Relaxed structures: amorphous SiO2/HfO2 with an oxide layer of 75% B and 25% Ac

Each slab has the added oxide between SiO2 below and HfO2 above. Learned potentials melted, quenched and relaxed it. DFT then relaxed only its middle, for up to 12 steps.

A slab (Ac2B6Hf24O108Si24), relaxed in r2SCAN:
164
Lattice="10.5 0 0 0 10.5 0 0 0 29" pbc="T T F"
O 0.8 4.905 5.284
O 2.121 7.28 5.268
O 0.813 2.128 5.629
O 10.127 7.461 5.639
O 3.674 9.359 5.573
O 4.831 1.484 5.677
O 3.021 3.514 5.745
Si 0.868 6.426 5.851
O 6.137 9.443 5.908
Si 1.425 3.586 6.032
O 0.05 10.174 6.042
Si 3.241 7.932 6.239
Si 4.831 10.38 6.151
Si 4.372 2.923 6.433
O 5.405 4.219 6.418
O 4.287 6.705 6.424
Si 9.913 8.779 6.592
O 6.742 6.724 6.66
Si 0.687 0.964 6.779
O 8.355 8.876 6.822
Si 6.857 8.357 6.904
Si 5.452 5.758 7.031
O 2.126 0.716 7.522
O 1.055 6.288 7.47
O 1.073 3.748 7.607
O 4.603 10.493 7.744
O 2.691 8.242 7.757
O 10.264 1.556 8.003
O 4.023 2.496 7.976
O 0.096 8.623 8.055
Si 3.498 0.993 8.374
Si 1.317 7.613 8.36
O 6.269 8.581 8.39
O 5.309 5.519 8.637
Si 0.381 2.865 8.762
O 9.644 3.803 9.089
Si 5.471 9.462 9.446
O 7.65 5.155 9.597
O 7.46 2.477 9.797
O 3.323 0.667 9.891
O 1.416 7.315 9.904
O 1.277 2.517 10.044
Si 8.391 3.798 10.043
Si 6.158 5.6 10.007
O 6.361 0.11 10.076
O 4.205 8.96 10.264
O 2.193 4.9 10.381
O 6.22 7.009 10.828
Si 7.036 1.367 10.894
O 5.646 4.493 11.034
O 3.64 2.836 11.124
Si 2.12 3.45 11.131
Si 1.63 6.247 11.113
Si 3.156 10.049 11.104
O 1.563 9.683 11.217
O 8.366 0.857 11.649
O 8.929 3.749 11.573
O 0.158 5.84 11.714
Si 4.973 3.301 11.845
O 5.982 2.022 11.917
B 0.423 9.97 11.92
O 0.134 0.782 12.278
O 8.199 6.066 12.252
O 2.536 6.748 12.301
Si 6.894 6.963 12.347
O 10.037 9.01 12.349
Si 9.444 5.064 12.428
B 9.363 1.229 12.515
O 3.711 10.482 12.495
O 1.65 3.507 12.633
O 7.4 8.465 12.729
O 4.678 3.815 13.359
O 5.891 6.253 13.377
Si 8.83 8.809 13.449
O 9.054 1.83 13.739
O 9.76 4.694 13.947
Si 5.589 4.911 14.279
Ac 2.002 5.563 14.329
O 9.268 7.607 14.385
O 8.601 10.099 14.416
Ac 3.276 1.4 14.451
B 8.652 0.92 14.729
O 6.885 4.065 14.68
O 2.301 3.381 15.41
O 4.544 5.417 15.37
B 9.442 6.706 15.402
Hf 8.695 3.701 15.507
O 8.343 1.497 15.911
O 8.37 5.978 15.87
O 0.183 6.591 15.914
B 1.178 2.864 15.959
O 1.131 1.471 16.102
O 4.639 0.941 16.178
O 0.12 3.642 16.329
O 2.604 6.973 16.383
O 6.13 7.365 17.236
Hf 4.271 6.279 17.279
O 8.23 3.853 17.411
Hf 1.135 6.277 17.722
O 6.498 9.713 17.72
O 9.771 9.982 17.67
O 5.86 4.892 17.824
O 2.725 4.965 17.825
Hf 7.693 5.834 17.795
B 6.814 8.397 17.82
O 2.653 10.409 17.917
Hf 8.06 0.694 18.011
Hf 0.824 0.831 18.049
Hf 4.726 0.683 18.092
O 9.714 5.715 18.252
O 7.997 7.895 18.444
O 6.491 1.779 18.578
O 9.451 1.92 18.662
O 3.724 7.476 18.774
O 4.158 2.464 18.88
O 1.234 2.564 18.885
O 0.921 7.848 18.884
Hf 9.749 3.851 19.189
Hf 5.957 3.607 19.343
Hf 2.714 3.775 19.415
Hf 9.649 8.866 19.387
Hf 2.726 8.991 19.406
O 7.829 4.69 19.76
O 0.96 4.935 19.812
O 4.332 10.147 19.841
O 0.826 10.18 19.84
O 8.225 10.243 19.8
O 4.434 4.816 19.933
O 2.667 3.679 21.478
O 6.165 3.681 21.48
O 9.666 3.675 21.482
O 2.667 8.927 21.494
O 6.165 8.928 21.494
O 9.666 8.925 21.493
O 9.667 0.948 21.686
O 2.667 0.953 21.681
O 6.169 0.954 21.684
O 2.666 6.205 21.679
O 6.172 6.205 21.684
O 9.669 6.203 21.68
Hf 0.917 5.091 21.964
Hf 4.418 5.093 21.964
Hf 7.919 5.091 21.967
Hf 0.918 10.339 21.977
Hf 4.417 10.341 21.977
Hf 7.916 10.339 21.98
Hf 2.668 2.43 23.063
Hf 6.168 2.429 23.065
Hf 9.668 2.425 23.066
Hf 2.668 7.672 23.073
Hf 6.169 7.674 23.075
Hf 9.669 7.671 23.073
O 0.92 3.72 23.435
O 4.414 3.721 23.435
O 7.913 3.718 23.437
O 0.918 8.966 23.449
O 4.416 8.967 23.449
O 0.918 1.281 23.496
O 4.418 1.282 23.494
O 7.918 1.28 23.499
O 0.917 6.525 23.495
O 4.417 6.526 23.493
O 7.923 6.525 23.498
O 7.913 8.965 23.451

A slab (Ac2B6Hf24O108Si24), relaxed in r2SCAN:
164
Lattice="10.5 0 0 0 10.5 0 0 0 29" pbc="T T F"
O 8.537 1.519 5.244
O 7.318 6.586 5.346
O 7.627 9.33 5.28
O 8.149 4.062 5.519
O 9.685 7.836 5.476
O 0.241 3.421 5.586
O 1.026 5.926 5.75
Si 9.214 2.897 5.903
O 5.529 4.662 5.891
Si 8.112 7.9 5.91
Si 7.677 0.293 5.974
O 2.837 4.144 6.138
Si 7.079 5.138 6.08
Si 0.442 7.311 6.329
O 6.146 0.677 6.408
Si 1.261 4.443 6.388
O 1.574 8.473 6.594
Si 4.309 4.074 6.816
O 4.557 2.524 7.129
O 8.451 0.153 7.392
O 9.367 2.627 7.501
O 7.882 7.853 7.531
Si 5.653 1.527 7.727
O 7.405 5.312 7.672
O 10.353 6.924 7.779
O 3.285 7.091 7.892
O 0.984 4.418 8.007
Si 2.449 8.462 7.978
Si 8.473 1.536 8.261
O 7.002 2.208 8.33
O 4.376 4.827 8.251
O 3.362 9.729 8.326
Si 7.291 6.694 8.52
O 5.745 7.101 8.668
Si 4.351 6.326 8.827
O 4.956 0.92 9.038
Si 0.123 7.405 9.309
O 1.528 8.224 9.294
Si 3.504 0.386 9.482
O 2.234 1.419 9.49
Si 0.901 4.455 9.638
O 8.848 0.892 9.675
O 8.099 6.379 9.85
O 9.636 8.634 9.786
O 0.156 3.018 9.98
O 0.287 5.934 10.058
O 4.152 6.268 10.451
Si 9.453 10.105 10.473
Si 1.011 1.732 10.569
O 2.236 4.333 10.622
O 0.373 0.279 10.887
O 3.692 0.02 11.062
B 5.132 6.107 11.392
Si 7.767 6.473 11.422
O 6.2 6.968 11.482
O 8.436 9.916 11.693
O 3.953 2.604 11.89
O 1.482 2.294 12.024
Si 2.587 3.496 11.992
O 5.114 5.014 12.25
O 7.731 4.992 12.185
O 8.88 7.283 12.167
Si 4.136 1.025 12.267
O 5.722 0.806 12.548
B 6.703 1.545 13.136
Si 6.448 4.479 13.056
O 6.568 2.904 13.298
Si 8.283 9.81 13.287
O 2.536 4.368 13.366
O 3.36 0.648 13.62
O 7.754 0.866 13.691
O 7.237 8.786 13.953
O 9.683 9.406 14.029
O 2.785 6.87 14.172
Ac 8.905 6.746 14.398
O 6.542 5.271 14.49
Si 2.551 5.333 14.67
B 3.301 7.948 14.858
O 2.543 9.064 14.962
Si 2.77 0.214 15.064
O 1.043 5.337 15.304
O 1.285 0.695 15.392
O 4.546 7.87 15.444
O 3.708 5.053 15.794
Hf 10.295 9.977 15.905
Hf 5.477 6.173 15.953
Ac 6.405 9.977 16.001
O 3.861 0.604 16.186
O 8.877 0.675 16.221
O 9.433 4.81 16.208
B 0.233 5.151 16.415
O 7.128 7.374 16.387
O 9.41 7.925 16.547
B 8.335 7.304 17.156
O 0.61 5.397 17.706
O 5.47 5.683 17.839
O 0.145 10.079 17.898
O 7.816 2.699 17.992
O 2.623 2.795 18.009
O 7.744 9.837 18.02
O 5.098 2.73 18.077
O 5.143 9.923 18.068
O 10.316 2.66 18.156
O 8.319 6.364 18.156
Hf 8.977 0.975 18.343
Hf 3.894 1.07 18.274
Hf 9.044 4.301 18.278
Hf 3.783 4.407 18.478
O 3.015 6.451 18.769
O 2.728 8.736 19.115
B 3.533 7.66 19.243
O 2.303 0.837 19.53
Hf 1.227 2.602 19.548
Hf 6.453 2.716 19.601
Hf 1.075 6.039 19.621
Hf 6.537 6.246 19.607
Hf 1.038 9.676 19.627
Hf 6.464 9.768 19.58
O 7.572 4.484 19.749
O 7.578 1.008 19.89
O 2.287 4.364 19.903
O 4.74 7.695 19.914
O 7.282 7.984 19.939
O 10.228 4.521 20.02
O 0.166 7.836 20.008
O 10.278 0.887 20.082
O 5.009 1.031 20.055
O 5.008 4.42 20.072
O 0.921 2.664 21.732
O 6.168 2.669 21.711
O 0.919 6.169 21.734
O 6.166 6.173 21.713
O 0.92 9.671 21.733
O 6.166 9.68 21.709
O 3.639 2.671 21.915
O 8.893 2.666 21.919
O 3.637 6.173 21.911
O 8.894 6.169 21.922
O 3.637 9.672 21.913
O 8.893 9.668 21.917
Hf 4.756 0.922 22.194
Hf 10.011 0.917 22.214
Hf 4.755 4.422 22.194
Hf 10.008 4.417 22.216
Hf 4.754 7.924 22.192
Hf 10.009 7.92 22.216
Hf 2.175 2.668 23.313
Hf 7.416 2.667 23.3
Hf 2.176 6.17 23.314
Hf 7.416 6.17 23.3
Hf 2.175 9.67 23.314
Hf 7.417 9.671 23.298
O 0.88 0.922 23.691
O 3.324 0.919 23.731
O 6.124 0.926 23.67
O 8.566 0.916 23.732
O 0.878 4.419 23.69
O 3.323 4.421 23.729
O 6.123 4.424 23.668
O 8.562 4.417 23.732
O 0.88 7.921 23.691
O 3.324 7.92 23.73
O 6.124 7.929 23.663
O 8.564 7.92 23.733

A slab (Ac2B6Hf24O108Si24), relaxed in r2SCAN:
164
Lattice="10.5 0 0 0 10.5 0 0 0 29" pbc="T T F"
O 0.289 7.352 5.297
O 8.168 8.371 5.295
O 5.524 9.154 5.427
O 7.539 0.433 5.455
O 8.546 5.795 5.505
O 2.95 8.216 5.502
O 7.878 3.098 5.831
Si 9.219 7.242 5.83
Si 7.068 9.426 5.897
O 3.415 0.221 6.157
O 9.895 1.526 6.224
O 10.325 4.081 6.202
Si 1.636 7.568 6.223
Si 4.06 9.236 6.156
Si 8.265 1.59 6.332
Si 8.732 4.411 6.323
O 1.94 2.366 6.35
Si 0.412 2.685 6.767
O 2.099 6.208 6.996
Si 2.875 1.327 7.201
O 9.375 7.399 7.447
O 1.203 8.597 7.413
O 7.112 9.356 7.529
O 4.313 8.902 7.707
O 4.19 2.051 7.847
O 7.849 1.303 7.911
O 8.316 4.594 7.867
Si 10.303 8.498 8.21
O 9.588 9.929 8.161
O 1.874 0.763 8.391
O 0.317 2.795 8.396
O 5.764 4.244 8.396
O 3.12 4.274 8.421
Si 2.657 5.803 8.471
Si 8.041 10.284 8.496
Si 4.426 3.384 8.75
O 3.954 6.67 8.926
Si 7.274 4.229 9.044
Si 4.185 8.245 9.153
Si 0.857 1.65 9.377
O 1.505 5.986 9.593
O 7.603 2.812 9.805
O 10.463 8.109 9.751
O 2.899 8.902 9.885
O 7.605 10.123 10.004
O 9.928 1.243 10.104
O 7.615 5.306 10.221
O 5.437 8.418 10.155
O 4.554 3.136 10.383
O 1.702 2.171 10.645
Si 0.664 6.925 10.603
Si 8.777 2.201 10.752
O 5.582 0.944 11.116
O 9.99 6.07 11.273
Si 6.964 0.172 11.381
O 9.403 3.564 11.406
Si 8.702 5.116 11.405
Si 2.559 8.931 11.47
Si 4.851 2.255 11.73
O 1.563 7.667 11.738
Si 5.429 8.326 11.796
O 1.819 10.316 11.806
O 8.08 1.258 11.901
Si 1.973 1.413 12.054
O 3.946 8.848 12.295
O 6.596 9.402 12.309
O 5.742 6.92 12.406
O 3.474 1.817 12.454
O 8.155 5.185 12.89
O 5.747 2.818 12.978
O 0.962 1.73 13.279
O 1.4 4.989 13.74
Ac 9.883 3.755 14.049
O 9.031 7.977 14.01
B 10.083 8.646 14.139
O 0.615 9.393 14.298
Ac 6.868 6.618 14.405
Si 6.059 3.005 14.601
B 1.957 5.112 14.913
O 7.535 2.339 15.01
O 5.96 4.527 15.017
Hf 1.139 0.701 15.123
O 3.035 5.975 15.193
O 2.812 1.625 15.468
O 5.106 2.103 15.599
O 8.829 5.355 15.573
O 10.134 1.76 15.74
O 1.436 4.41 16.038
O 4.539 7.497 16.086
B 3.942 1.742 16.175
B 3.539 6.563 16.278
O 5.338 9.708 16.396
Hf 8.363 1.581 16.699
B 4.612 8.675 16.805
O 8.235 9.999 16.871
O 1.368 10.227 16.878
Hf 8.758 5.507 17.425
O 0.149 6.678 17.528
O 7.941 7.61 17.473
O 3.94 1.468 17.567
O 8.474 3.411 17.628
O 3.096 6.351 17.597
B 8.497 8.898 17.61
Hf 1.489 5.053 17.873
O 4.052 8.787 18.09
O 6.806 1.613 18.16
Hf 5.579 0.051 18.262
O 6.881 5.354 18.343
O 9.717 1.27 18.527
O 9.515 8.977 18.622
Hf 0.654 10.317 18.606
O 10.202 4.768 18.788
O 1.782 3.366 18.912
Hf 6.852 3.45 19.104
O 6.628 9.141 19.14
Hf 3.437 2.236 19.426
Hf 6.79 7.213 19.37
Hf 10.428 7.279 19.416
Hf 3.221 7.505 19.428
Hf 10.162 2.904 19.541
O 4.881 3.53 19.497
O 1.487 8.665 19.502
O 1.692 6.153 19.842
O 4.725 0.697 19.948
O 1.603 1.002 19.926
O 4.953 6.588 19.916
O 8.601 6.543 19.954
O 8.437 3.428 20.266
O 3.28 2.179 21.573
O 6.776 2.176 21.571
O 10.279 2.174 21.571
O 3.272 7.427 21.567
O 6.779 7.425 21.569
O 10.281 7.424 21.569
O 3.278 4.901 21.762
O 6.779 4.899 21.763
O 10.279 4.896 21.758
O 6.779 10.149 21.761
O 10.279 10.149 21.76
O 3.279 10.153 21.764
Hf 1.53 0.769 22.054
Hf 5.029 0.77 22.055
Hf 8.529 0.767 22.053
Hf 1.528 6.019 22.051
Hf 5.028 6.017 22.05
Hf 8.53 6.016 22.051
Hf 3.278 3.433 23.155
Hf 6.778 3.432 23.154
Hf 10.279 3.432 23.153
Hf 3.277 8.681 23.151
Hf 6.778 8.682 23.151
Hf 10.279 8.681 23.152
O 1.529 2.141 23.527
O 5.029 2.142 23.528
O 8.528 2.14 23.523
O 1.528 7.39 23.525
O 5.024 7.392 23.518
O 8.53 7.39 23.521
O 1.526 4.583 23.58
O 5.028 4.583 23.581
O 8.53 4.582 23.581
O 1.527 9.832 23.581
O 5.029 9.832 23.581
O 8.528 9.831 23.58

A slab (Ac2B6Hf24O108Si24), relaxed in r2SCAN:
164
Lattice="10.5 0 0 0 10.5 0 0 0 29" pbc="T T F"
O 8.62 4.161 5.253
O 5.714 4.137 5.446
O 0.747 5.16 5.411
O 2.702 7.331 5.539
O 5.277 7.773 5.725
O 3.892 2.138 5.873
Si 7.195 4.681 5.924
O 7.341 6.293 5.862
Si 10.064 4.243 6.073
Si 2.022 5.938 6.128
O 3.81 9.864 6.051
O 3.202 4.806 6.162
Si 4.367 3.67 6.296
Si 3.845 8.242 6.293
O 0.061 2.708 6.422
O 7.486 8.92 6.511
Si 6.628 7.547 6.579
O 9.301 0.423 6.692
Si 3.911 0.792 6.831
Si 8.727 9.537 7.343
O 9.757 8.275 7.425
Si 9.943 1.676 7.546
O 7.202 4.192 7.462
O 9.688 4.899 7.524
O 1.394 6.51 7.511
O 2.667 0.768 7.842
O 5.21 1.019 7.827
O 4.679 3.568 7.885
O 3.847 7.892 7.897
O 6.277 7.185 8.146
Si 0.535 7.675 8.231
Si 8.517 4.153 8.381
O 8.979 2.593 8.498
O 1.433 8.998 8.475
O 0.371 0.977 8.678
Si 5.148 2.332 8.814
O 8.257 10.079 8.793
Si 1.675 0.043 8.879
Si 4.896 7.31 9.004
O 6.65 2.382 9.255
O 4.49 5.864 9.62
O 0.061 7.027 9.655
O 8.183 4.323 9.991
O 4.253 2.221 10.137
O 4.964 8.344 10.274
Si 8.55 0.043 10.363
Si 7.475 2.905 10.503
O 2.012 10.484 10.454
O 2.233 6.161 10.844
O 8.358 1.612 10.898
O 10.011 10.13 10.878
Si 3.733 5.69 11.054
Si 0.765 6.801 11.103
O 7.494 9.693 11.217
Si 4.66 2.83 11.58
O 6.295 3.345 11.583
Si 0.956 9.885 11.566
O 3.853 4.236 11.707
O 0.98 8.241 11.794
Si 4.714 8.274 11.901
O 0.011 5.733 12.061
O 4.567 6.622 12.117
O 7.926 7.212 12.26
Si 7.527 8.719 12.505
O 3.482 9.061 12.469
O 4.412 1.869 12.782
O 5.93 8.663 12.902
O 1.243 10.438 13.028
Ac 6.699 5.56 13.427
O 9.854 3.546 13.461
Si 10.383 5.084 13.535
O 8.305 9.428 13.745
B 8.771 2.788 13.928
O 8.977 1.447 14.134
O 7.539 3.319 14.128
Hf 2.322 9.118 14.114
O 9.124 5.84 14.284
O 1.26 5.199 14.371
O 2.773 7.093 14.393
Si 8.451 0.093 14.845
B 2.326 5.937 14.845
Ac 5.444 1.953 14.852
O 0.586 8.516 14.939
O 5.051 4.461 15.066
B 8.838 6.113 15.614
O 2.998 10.241 15.648
O 7.048 0.291 15.654
O 9.682 10.214 15.887
O 2.997 5.312 15.975
O 7.495 6.109 15.96
B 0.216 9.255 15.956
B 4.299 4.848 16.093
O 9.861 6.313 16.45
O 0.819 9.284 17.212
O 5.301 1.945 17.277
O 4.74 4.744 17.446
O 1.128 1.263 17.643
O 3.74 7.314 17.612
Hf 2.641 10.356 17.609
O 8.313 1.422 17.725
O 8.489 4.155 17.692
O 8.095 9.393 17.698
O 1.328 4.297 17.848
Hf 6.539 0.304 17.885
Hf 6.904 5.435 17.886
O 4.645 9.888 17.943
Hf 9.873 0.153 18.101
Hf 10.191 5.499 18.211
Hf 2.853 5.701 18.309
O 6.216 7.08 18.773
O 8.519 6.382 18.858
O 1.044 6.927 18.945
O 3.146 1.554 19.015
Hf 1.343 2.676 19.14
Hf 4.829 2.758 19.081
Hf 4.609 8.221 19.132
Hf 8.327 2.779 19.205
Hf 8.06 8.246 19.272
O 6.485 1.607 19.486
O 10.062 1.636 19.518
O 6.506 4.173 19.503
O 2.519 9.073 19.485
O 3.167 4.098 19.625
O 10.043 4.115 19.731
O 6.444 9.441 19.695
O 9.793 9.364 19.668
B 1.902 7.724 19.851
O 3.055 6.859 20.032
O 1.263 2.91 21.314
O 4.761 2.915 21.311
O 8.27 2.91 21.313
O 1.266 8.159 21.321
O 4.765 8.164 21.319
O 8.274 8.159 21.322
O 1.262 0.187 21.516
O 4.763 0.189 21.511
O 8.266 0.186 21.515
O 1.264 5.438 21.514
O 4.766 5.442 21.506
O 8.266 5.438 21.511
Hf 3.015 4.327 21.795
Hf 6.515 4.328 21.794
Hf 10.015 4.325 21.799
Hf 3.012 9.576 21.804
Hf 6.513 9.576 21.803
Hf 10.015 9.573 21.807
Hf 1.262 1.665 22.901
Hf 4.762 1.665 22.895
Hf 8.264 1.662 22.899
Hf 1.266 6.91 22.906
Hf 4.767 6.912 22.901
Hf 8.268 6.909 22.904
O 3.013 0.519 23.326
O 6.511 0.519 23.324
O 10.012 0.517 23.329
O 3.012 2.96 23.27
O 6.511 2.959 23.265
O 10.013 2.958 23.275
O 3.019 5.765 23.323
O 6.515 5.765 23.322
O 10.014 5.763 23.327
O 3.014 8.208 23.277
O 6.517 8.207 23.275
O 10.018 8.206 23.284

A slab (Ac2B6Hf24O108Si24), relaxed in r2SCAN:
164
Lattice="10.5 0 0 0 10.5 0 0 0 29" pbc="T T F"
O 6.755 5.609 5.328
O 3.919 6.022 5.318
O 9.316 6.219 5.335
O 10.026 8.776 5.334
O 8.464 3.611 5.502
O 1.366 6.71 5.5
O 8.96 0.891 5.717
Si 8.218 5.173 5.901
Si 10.4 7.28 5.902
O 2.693 2.35 6.015
Si 5.292 5.45 6.001
O 5.055 3.831 6.069
O 0.951 0.298 6.182
Si 9.948 10.167 6.184
Si 8.991 2.382 6.421
Si 2.692 6.386 6.352
O 4.995 1.237 6.709
Si 4.161 2.634 6.686
O 0.071 2.704 6.694
Si 1.38 1.749 6.78
O 3.12 7.67 7.246
O 5.299 9.043 7.32
O 2.547 5.173 7.445
O 5.401 6.365 7.368
O 8.339 5.241 7.52
O 10.437 7.407 7.533
O 9.418 9.768 7.683
Si 5.199 0.071 7.835
O 8.08 2.36 7.775
Si 4.609 7.704 7.903
O 3.86 3.095 8.209
O 1.715 1.569 8.344
O 6.625 0.3 8.543
Si 9.597 8.398 8.533
O 3.906 0.121 8.813
Si 3.162 4.442 8.773
O 8.208 7.57 8.802
Si 8.342 5.941 8.961
Si 7.708 1.315 9.115
Si 2.667 0.9 9.491
O 4.642 7.798 9.502
O 1.875 4.125 9.723
O 4.18 5.282 9.688
O 7.184 5.23 9.818
O 10.389 8.382 9.923
O 8.504 0.206 10.116
O 9.54 6.142 10.148
O 7.124 2.373 10.183
O 1.706 10.44 10.391
O 3.133 2.059 10.556
Si 4.394 6.622 10.579
B 9.56 7.468 10.604
Si 1.96 3.119 10.992
O 0.631 2.191 11.22
Si 6.795 5.275 11.396
O 3.089 6.951 11.443
O 5.707 6.466 11.523
O 8.723 8.127 11.476
Si 8.668 9.809 11.519
Si 0.892 0.624 11.642
Si 6.543 2.457 11.687
O 5.969 3.947 11.824
O 10.064 10.359 12.094
O 5.57 1.238 12.176
O 2.302 3.934 12.343
O 8.128 5.325 12.331
O 7.518 10.008 12.652
O 7.643 2.126 12.894
O 10.339 4.485 12.878
O 1.838 0.67 12.961
Si 2.688 7.36 12.96
O 2.026 8.827 12.992
B 9.037 4.711 13.196
Si 6.719 0.768 13.3
B 2.576 10.058 13.302
Si 1.36 4.656 13.456
O 1.647 6.251 13.506
O 4.033 7.43 13.824
O 3.765 10.226 13.89
O 6.25 6.863 14.278
B 4.928 6.571 14.371
O 8.623 4.547 14.483
O 6.296 0.723 14.845
O 1.712 4.015 14.92
O 4.476 5.464 15.032
Hf 7.857 6.25 15.134
O 9.324 7.554 15.492
Hf 4.226 0.316 15.69
O 4.242 2.391 15.742
Hf 3.489 4.133 16.071
O 5.106 8.988 16.28
O 2.326 10.481 16.294
O 7.082 5.324 16.599
Ac 0.72 2.318 16.818
Ac 6.856 2.665 16.813
B 9.294 7.998 16.764
B 4.424 8.125 17.055
O 3.11 7.993 17.349
O 8.066 8.183 17.408
O 9.327 3.569 17.501
O 10.408 8.054 17.601
O 10.235 0.294 17.675
O 5.016 0.55 17.743
O 2.335 3.814 17.742
O 4.769 4.394 17.704
Hf 1.427 9.638 17.904
O 5.279 7.465 17.998
O 7.591 0.767 18.123
Hf 6.506 9.544 18.245
Hf 6.32 5.615 18.428
O 2.088 1.057 18.612
O 7.119 3.805 18.959
Hf 9.167 0.496 19.387
Hf 3.807 0.615 19.422
Hf 9.062 4.238 19.366
Hf 3.526 4.253 19.367
O 7.883 6.214 19.386
Hf 9.251 7.687 19.42
O 2.505 5.973 19.468
Hf 3.617 7.525 19.462
O 2.588 9.257 19.514
O 7.875 9.296 19.689
O 5.15 9.427 19.821
O 9.937 2.383 19.864
O 4.501 2.45 19.876
O 4.973 5.797 19.95
O 10.25 5.898 19.88
O 10.417 9.407 19.897
O 3.796 0.641 21.554
O 9.046 0.646 21.552
O 3.8 4.142 21.554
O 9.049 4.147 21.553
O 3.802 7.647 21.557
O 9.053 7.639 21.555
O 1.071 0.641 21.747
O 1.075 4.142 21.75
O 6.324 4.143 21.748
O 1.08 7.641 21.748
O 6.32 0.642 21.751
O 6.327 7.64 21.75
Hf 5.206 2.393 22.038
Hf 10.457 2.392 22.035
Hf 5.21 5.891 22.039
Hf 10.459 5.892 22.038
Hf 5.208 9.39 22.039
Hf 10.46 9.39 22.035
Hf 2.542 0.64 23.137
Hf 7.791 0.642 23.136
Hf 2.542 4.139 23.138
Hf 7.794 4.142 23.138
Hf 2.546 7.64 23.14
Hf 7.796 7.641 23.138
O 3.833 2.391 23.506
O 9.084 2.394 23.504
O 3.837 5.889 23.508
O 9.088 5.891 23.51
O 3.837 9.393 23.512
O 9.086 9.394 23.503
O 1.393 2.389 23.564
O 6.643 2.393 23.565
O 1.396 5.892 23.568
O 6.647 5.891 23.567
O 1.395 9.39 23.564
O 6.646 9.39 23.565

A slab (Ac2B6Hf24O108Si24), relaxed in r2SCAN:
164
Lattice="10.5 0 0 0 10.5 0 0 0 29" pbc="T T F"
O 10.09 9.16 5.244
O 9.346 1.275 5.328
O 10.116 6.56 5.313
O 9.196 4.045 5.459
O 2.081 8.043 5.553
Si 0.441 7.893 5.825
O 7.469 5.895 5.994
Si 9.2 10.285 6.02
Si 9.087 5.543 6.105
O 4.703 9.292 6.144
O 7.614 9.796 6.116
Si 9.341 2.633 6.248
O 5.853 1.203 6.31
O 4.55 5.86 6.3
Si 3.198 8.731 6.625
Si 6.062 10.117 6.655
O 5.995 3.833 6.771
Si 6.083 5.442 6.767
O 8.076 2.392 7.228
O 0.166 2.857 7.151
O 2.293 9.936 7.22
Si 6.465 2.39 7.253
O 10.027 10.475 7.425
Si 3.392 6.002 7.501
O 0.282 7.858 7.466
O 1.754 5.787 7.568
O 9.614 5.577 7.681
O 3.493 7.612 7.778
Si 1.002 10.329 8.119
O 6.267 6.156 8.21
Si 0.398 6.431 8.277
O 6.15 9.936 8.272
O 3.85 4.76 8.471
O 1.461 1.271 8.7
Si 0.568 2.601 8.693
O 6.029 2.026 8.771
O 8.1 7.951 9.125
O 1.415 3.899 9.253
Si 6.425 0.571 9.411
Si 6.897 6.868 9.506
O 0.919 9.402 9.487
O 9.761 2.504 9.691
O 7.985 0.567 9.793
Si 2.878 4.436 9.754
O 0.047 6.601 9.819
O 5.532 7.306 10.226
Si 9.126 7.301 10.275
O 3.109 5.872 10.541
O 7.947 6.189 10.641
O 5.538 0.299 10.738
Si 9.067 1.401 10.671
O 3.306 3.277 10.758
Si 0.368 9.526 11.02
Si 4.259 6.889 11.126
O 10.261 0.483 11.179
O 9.666 8.432 11.286
O 3.511 8.27 11.377
O 8.307 1.8 12.046
Si 5.18 0.741 12.235
O 1.462 9.468 12.194
O 4.729 2.25 12.438
Si 3.388 3.13 12.372
O 4.969 6.379 12.505
Si 2.943 9.078 12.638
O 3.98 10.336 12.863
O 2.082 2.499 13.048
O 3.614 4.563 13.044
O 6.386 0.627 13.319
B 4.71 5.304 13.299
Si 7.895 1.29 13.545
O 10.417 2.713 13.915
B 1.247 3.037 14.03
O 3.087 8.283 14.024
O 1.045 6.966 14.248
O 5.593 5.008 14.293
O 8.579 0.089 14.388
O 7.937 2.657 14.43
B 2.335 7.263 14.608
Si 9.35 3.312 15.009
O 1.647 3.877 15.004
O 9.454 4.953 15.137
O 4.813 2.833 15.198
B 5.557 3.915 15.226
B 8.255 9.592 15.338
Ac 4.656 0.457 15.544
O 2.864 6.475 15.588
O 2.321 0.269 15.663
O 6.944 9.324 15.749
Hf 1.02 5.646 15.776
Ac 7.431 6.52 15.784
O 9.264 8.786 15.791
O 6.484 4.214 16.207
O 9.631 2.746 16.484
B 1.734 0.55 16.805
O 0.526 6.98 17.308
O 5.563 7.247 17.481
O 2.034 1.692 17.579
O 0.9 10.2 17.579
O 1.162 4.515 17.827
O 8.163 7.607 17.817
Hf 9.945 8.695 17.782
O 4.902 10.114 17.798
O 8.17 5.056 17.901
O 4.478 4.839 18.04
O 8.299 10.114 17.973
Hf 6.54 8.939 18.145
Hf 6.322 3.85 18.174
O 4.919 2.352 18.269
Hf 9.676 3.634 18.253
Hf 2.989 3.488 18.42
O 7.793 2.57 18.702
Hf 4.714 6.493 19.235
O 2.895 7.256 19.188
Hf 1.204 6.238 19.295
Hf 1.303 0.768 19.436
O 10.201 2.082 19.364
Hf 4.53 0.745 19.457
Hf 8.438 0.85 19.49
Hf 8.224 6.405 19.495
O 10.016 7.486 19.547
O 6.438 5.002 19.848
O 6.464 7.667 19.78
O 6.477 10.44 19.85
O 2.902 2.123 19.857
O 2.726 4.79 19.922
O 9.886 4.934 19.878
O 2.931 10.087 19.89
O 10.067 10.104 19.887
O 1.193 0.828 21.555
O 4.705 0.823 21.559
O 8.205 0.827 21.556
O 1.188 6.076 21.552
O 4.704 6.072 21.553
O 8.192 6.078 21.555
O 4.696 3.546 21.743
O 1.194 3.552 21.745
O 8.194 3.551 21.747
O 1.199 8.802 21.741
O 4.701 8.799 21.747
O 8.2 8.801 21.752
Hf 2.945 4.666 22.033
Hf 6.445 4.67 22.038
Hf 9.943 4.67 22.036
Hf 2.95 9.918 22.038
Hf 6.452 9.918 22.041
Hf 9.949 9.922 22.038
Hf 1.194 2.085 23.137
Hf 4.697 2.085 23.138
Hf 8.197 2.085 23.138
Hf 1.196 7.336 23.132
Hf 4.699 7.332 23.135
Hf 8.198 7.332 23.139
O 2.947 0.793 23.505
O 6.453 0.794 23.51
O 9.95 0.794 23.512
O 2.946 6.043 23.497
O 6.447 6.043 23.511
O 9.943 6.044 23.507
O 2.946 3.234 23.563
O 6.443 3.236 23.567
O 9.944 3.236 23.565
O 2.947 8.483 23.563
O 6.447 8.484 23.569
O 9.952 8.485 23.565
